Relaxed surfaces of MgSnGa2N4 (Pmn21)

Miller indices refer to the conventional cell with roughly a = 6.6 Å, b = 5.8 Å, c = 5.4 Å. A slab's termination, or an adsorbate's site, needn't be the most stable one. Unless it was free, the lattice is the bulk crystal's, which may come from another functional.

A (110) slab (12 Ga, 6 Mg, 24 N and 6 Sn atoms), relaxed in r2SCAN+rVV10:
48
Lattice="5.3162 0 0 0 8.7139 0 0 0 26.6294" pbc="T T F"
N 3.292 8.01 7.176
Mg 5.277 7.998 7.204
N 0.737 6.201 7.497
Ga 2.533 6.425 7.772
N 3.403 2.55 8.349
Sn 2.698 0.65 8.554
N 0.614 0.645 8.66
Ga 5.207 2.382 8.669
N 3.254 5.527 9.317
Sn 0.003 5.59 9.26
N 0.729 3.702 9.68
Ga 2.669 3.712 9.678
N 3.368 0.068 10.453
Ga 5.311 8.675 10.465
N 0.583 6.848 10.832
Mg 2.682 6.885 10.839
Mg 0.029 3.12 11.546
N 3.25 3.094 11.483
N 0.712 1.195 11.791
Ga 2.668 1.236 11.817
Ga 0.003 6.25 12.612
N 3.373 6.282 12.669
N 0.594 4.426 13.043
Sn 2.67 4.386 12.986
Sn 0.012 0.631 13.644
N 3.252 0.591 13.586
N 0.715 7.45 13.96
Ga 2.661 7.481 14.018
Ga 0.01 3.781 14.812
N 3.37 3.823 14.839
N 0.592 1.923 15.146
Mg 2.688 1.897 15.083
Mg 0.023 6.847 15.791
N 3.241 6.884 15.798
N 0.71 4.949 16.177
Ga 2.653 5.056 16.164
N 3.387 1.315 16.949
Ga 0.01 1.305 16.951
N 0.596 8.204 17.312
Sn 2.661 8.141 17.369
Ga 2.549 2.635 17.961
N 3.272 4.373 17.969
Sn 0.04 4.367 18.075
N 0.745 2.468 18.28
Ga 5.192 7.306 18.857
N 3.395 7.53 19.132
Mg 2.619 5.733 19.425
N 0.634 5.721 19.453

A (010) slab (8 Ga, 4 Mg, 16 N and 4 Sn atoms), relaxed in r2SCAN+rVV10:
32
Lattice="5.3162 0 0 0 6.577 0 0 0 23.9996" pbc="T T F"
N 0.735 1.623 7.199
N 0.735 4.954 7.199
Ga 2.511 1.64 7.507
Ga 2.511 4.937 7.507
Mg 0.026 0 8.079
N 3.29 0 8.143
Sn 0.053 3.289 8.066
N 3.298 3.289 8.084
N 0.584 3.289 10.128
N 0.593 0 10.171
Sn 2.659 0 10.17
Mg 2.677 3.289 10.17
Ga 0.018 1.658 11.043
Ga 0.018 4.919 11.043
N 3.383 1.64 11.13
N 3.383 4.937 11.13
N 0.725 1.648 12.869
N 0.725 4.929 12.869
Ga 2.676 1.631 12.957
Ga 2.676 4.946 12.957
Mg 0.019 0 13.83
Sn 0 3.289 13.83
N 3.251 3.289 13.828
N 3.242 0 13.872
N 0.64 0 15.915
Sn 2.711 0 15.933
N 0.632 3.289 15.856
Mg 2.684 3.289 15.92
Ga 5.169 1.649 16.492
Ga 5.169 4.928 16.492
N 3.393 1.665 16.8
N 3.393 4.912 16.8

A (100) slab (8 Ga, 4 Mg, 16 N and 4 Sn atoms), relaxed in r2SCAN+rVV10 with the first 16 atoms held:
32
Lattice="5.3162 0 0 0 5.7162 0 0 0 25.839" pbc="T T F"
N 3.368 1.982 10.449
Ga 5.314 1.932 10.458
N 0.71 3.735 10.467
Ga 2.656 3.784 10.457
N 0.585 1.009 12.102
Mg 2.677 0.992 12.102
Sn 0.002 4.747 12.102
N 3.242 4.69 12.102
Ga 5.314 1.932 13.746
N 0.71 3.735 13.737
Ga 2.656 3.784 13.746
N 3.368 1.982 13.755
N 0.584 1.026 15.39
Sn 2.66 0.97 15.39
Mg 0.019 4.724 15.39
N 3.243 4.707 15.39
N 0.749 3.771 7.097
N 3.424 1.985 7.175
Ga 5.253 2.172 7.408
Ga 2.529 3.617 7.397
Mg 0.041 4.757 8.726
N 0.606 1.024 8.821
Sn 2.679 0.952 8.779
N 3.274 4.708 8.816
N 3.369 1.985 17.046
Ga 5.315 1.928 17.062
N 0.727 3.721 17.089
Ga 2.676 3.79 17.062
Sn 5.227 4.908 18.535
Mg 2.614 0.951 18.642
N 3.25 4.746 18.625
N 0.618 1.051 18.674

A (210) slab (16 Ga, 8 Mg, 32 N and 8 Sn atoms), relaxed in r2SCAN+rVV10:
64
Lattice="5.3162 0 0 0 13.1893 0 0 0 23.895" pbc="T T F"
N 3.395 4.196 7.168
N 3.293 7.35 7.207
Mg 5.278 7.371 7.241
N 3.223 0.749 7.309
N 3.391 10.755 7.257
Sn 5.179 0.826 7.367
Ga 5.153 4.15 7.508
Ga 5.188 10.706 7.592
Mg 2.676 2.574 8.043
Ga 2.718 5.735 8.01
N 0.755 5.706 8.095
Sn 2.704 9.021 8.1
N 0.738 12.308 8.067
Ga 2.686 12.302 8.098
N 0.626 2.516 8.183
N 0.62 9.097 8.2
N 3.257 5.711 10.022
Sn 0.007 5.781 10.045
N 3.241 12.3 10.033
N 3.371 2.542 10.063
Ga 5.303 2.507 10.115
N 3.373 9.144 10.081
Ga 5.306 9.063 10.116
Mg 0.019 12.344 10.093
N 0.728 4.074 10.937
N 0.592 0.898 11.027
Sn 2.672 0.853 10.973
Ga 2.679 4.12 10.951
Mg 2.699 7.445 11.004
N 0.609 7.474 11.044
N 0.711 10.644 10.977
Ga 2.663 10.682 10.976
Ga 0.005 0.868 12.919
N 3.369 0.905 12.918
Mg 0.041 4.104 12.891
N 3.267 4.075 12.851
Ga 0.021 7.429 12.944
Sn 0.013 10.696 12.922
N 3.25 10.651 12.868
N 3.386 7.476 12.958
N 0.715 2.405 13.814
Ga 2.648 2.487 13.779
Sn 2.665 5.768 13.85
N 0.713 9.007 13.832
Ga 2.645 9.043 13.779
Mg 2.677 12.395 13.802
N 0.599 5.838 13.873
N 0.582 12.439 13.862
N 3.278 2.452 15.695
N 3.284 9.033 15.712
Sn 0.045 2.529 15.795
N 3.413 5.844 15.8
Ga 0.028 12.437 15.797
N 3.396 12.431 15.828
Ga 0.06 5.815 15.885
Mg 0.017 8.976 15.852
Ga 2.53 0.843 16.303
Ga 2.495 7.399 16.387
Sn 2.52 10.724 16.528
N 0.733 0.795 16.638
N 0.565 10.8 16.586
N 0.635 4.199 16.688
Mg 2.62 4.178 16.654
N 0.737 7.353 16.727
